Relaxed structures from a DFT study of N on O's site next to Zn on Ga's site in InGaZnO4 (P2/m); Ga and Zn ordered in rows, on the O site with 2 Ga and 2 Zn at a mean 1.99 Å

They can include metastable forms, forms that only their symmetry keeps from distorting, and reference structures, such as a clean host or a free molecule. Many lattices were held, and may come from another functional. Learned potentials proposed many of the starting structures, and made any amorphous part.

A supercell with the defect (23 Ga, 24 In, 1 N, 95 O and 25 Zn atoms, charge +1, net moment 1 μB), relaxed in HSE06:
168
Lattice="-6.6269 -7.6318 8.5523 -6.6422 7.5823 -8.6074 -3.3892 -9.5682 -8.6349" pbc="T T T"
O -9.956 -1.925 -15.127
Ga -8.37 -2.869 -14.75
O -6.733 -5.768 -12.822
O -8.383 -2.881 -12.805
O -10.022 -5.769 -12.706
O -11.63 -2.894 -12.69
O -10.005 -0.073 -12.564
O -8.31 2.794 -12.564
In -11.679 -4.825 -11.712
In -8.372 -4.812 -11.715
In -10.006 -1.977 -11.574
In -6.69 -1.97 -11.624
In -8.336 0.887 -11.534
O -11.742 -6.764 -10.746
O -6.733 -3.891 -10.675
O -8.403 -6.714 -10.578
O -8.332 -1.055 -10.583
O -10.018 -3.895 -10.55
Zn -11.622 -6.717 -8.751
Zn -13.276 -3.857 -8.756
Ga -13.343 -9.571 -8.67
Zn -5.028 -6.726 -8.727
Zn -6.668 -3.879 -8.687
Ga -6.734 -9.59 -8.635
Ga -8.36 -6.731 -8.631
Ga -10.009 -3.887 -8.598
Ga -11.671 -1.03 -8.567
Zn -8.325 -1.029 -8.614
Ga -5.012 -1.018 -8.569
O -13.319 -7.682 -8.487
O -6.756 -7.709 -8.478
Ga -6.67 1.864 -8.542
O -8.395 -4.852 -8.404
O -4.939 -4.778 -8.387
O -10.062 -2.009 -8.396
O -6.729 3.76 -8.355
O -9.957 -7.649 -8.335
O -11.612 -4.803 -8.329
O -6.606 -1.95 -8.27
O -8.285 0.934 -8.257
Ga -14.801 -6.649 -8.148
O -13.385 -9.588 -6.498
O -6.732 -9.576 -6.487
O -8.368 -6.76 -6.463
O -4.941 -6.682 -6.526
O -3.374 -3.916 -6.452
O -9.972 -9.531 -6.374
O -10.035 -3.906 -6.442
O -11.684 -1.038 -6.43
O -5.033 -1.028 -6.428
O -6.689 1.855 -6.441
O -8.374 4.718 -6.381
O -14.935 -6.731 -6.318
O -11.584 -6.692 -6.334
O -13.234 -3.854 -6.322
O -6.577 -3.854 -6.343
O -8.253 -0.99 -6.349
O -9.909 1.894 -6.283
O -4.931 4.817 -6.332
Ga -8.343 -10.483 -6.208
Ga -8.28 0.903 -6.169
Zn -11.683 -10.526 -6.087
Zn -5.011 -10.475 -6.081
Ga -9.973 -7.658 -6.148
Zn -6.635 -7.643 -6.083
Ga -11.63 -4.82 -6.112
Zn -8.313 -4.823 -6.078
Ga -4.975 -4.839 -6.147
Ga -6.631 -1.966 -6.148
Zn -3.34 -1.968 -6.053
Zn -4.989 0.917 -6.054
Zn -6.646 3.806 -6.056
Zn -9.977 -1.97 -6.043
Zn -13.231 -7.715 -5.94
Zn -3.375 -7.661 -5.865
O -8.345 -10.434 -4.26
O -6.778 -13.423 -4.169
O -9.998 -7.659 -4.203
O -11.646 -4.827 -4.174
O -4.994 -4.847 -4.198
O -13.304 -1.983 -4.205
O -6.662 -1.965 -4.206
O -8.258 0.871 -4.233
O -9.971 -13.402 -4.083
O -11.643 -10.528 -4.096
O -6.623 -7.617 -4.089
O -8.31 -4.793 -4.088
O -3.344 -1.968 -4.064
O -9.966 -1.931 -4.06
O -4.996 0.925 -4.073
O -13.282 -7.67 -4.006
O -11.612 0.951 -4.048
In -8.372 -12.305 -3.257
In -9.876 1.793 -3.207
In -11.683 -12.454 -3.101
In -10.006 -9.548 -3.091
In -6.665 -9.531 -3.1
In -8.325 -6.71 -3.098
In -9.977 -3.858 -3.066
In -6.658 -3.864 -3.105
In -8.298 -1.022 -3.065
In -5.01 -0.996 -3.08
In -6.638 1.875 -3.067
In -11.635 -6.716 -3.031
In -5.015 -6.701 -2.977
In -13.292 -3.869 -3.048
In -3.365 -3.856 -3.024
In -11.647 -1.006 -3.049
In -1.726 -1.024 -3.041
In -3.394 1.879 -3.047
O -11.779 -14.383 -2.175
O -6.735 -11.49 -2.143
O -8.341 -8.62 -2.087
O -9.98 -5.773 -2.062
O -11.649 -2.922 -2.064
O -5.046 -2.911 -2.062
O -6.673 -0.046 -2.068
O -9.955 -11.488 -2.023
O -11.632 -8.639 -1.952
O -3.386 -5.724 -1.973
O -9.945 0.001 -1.987
O -5.054 -8.619 -1.888
O -13.288 -5.765 -1.919
O -6.675 -5.742 -1.935
O -8.299 -2.908 -1.948
O -1.706 -2.895 -1.897
O -3.371 -0.045 -1.94
O -9.053 -14.743 -1.628
N -9.6 -15.052 -0.433
Ga -9.963 -11.507 -0.07
Zn -8.319 -8.627 -0.103
Zn -9.981 -5.75 -0.081
Zn -11.627 -2.877 -0.078
Zn -5.011 -2.88 -0.094
Zn -6.648 -0.016 -0.081
Ga -6.68 -5.748 -0.011
Zn -3.355 -5.724 -0.013
Ga -8.324 -2.886 -0.008
Ga -1.701 -2.865 0.032
O -8.314 -12.431 0.115
O -10.024 -9.631 0.161
O -11.688 -6.763 0.177
O -5.08 -6.717 0.244
O -6.712 -3.876 0.237
O -8.364 -1.003 0.175
O -1.733 -0.987 0.198
O -11.543 -0.925 0.206
O -6.621 -9.543 0.322
O -8.262 -6.682 0.314
O -9.919 -3.808 0.294
O -4.946 -0.954 0.33
O -3.311 -3.778 0.371
O -8.262 -8.598 2.239
O -6.72 -5.77 2.244
O -9.922 -5.7 2.216
O -8.345 -2.889 2.157
Ga -8.331 -6.712 2.4
Ga -9.952 -3.813 2.435
O -4.931 -2.812 2.353
Ga -6.644 -9.554 2.467
Zn -4.997 -6.682 2.539
Zn -6.65 -3.816 2.526
Ga -3.326 -3.796 2.464
Zn -8.304 -12.347 2.663
O -8.426 -6.766 4.343
In -6.807 -5.827 5.316
O -6.729 -7.702 6.476
Zn -6.637 -7.623 8.473
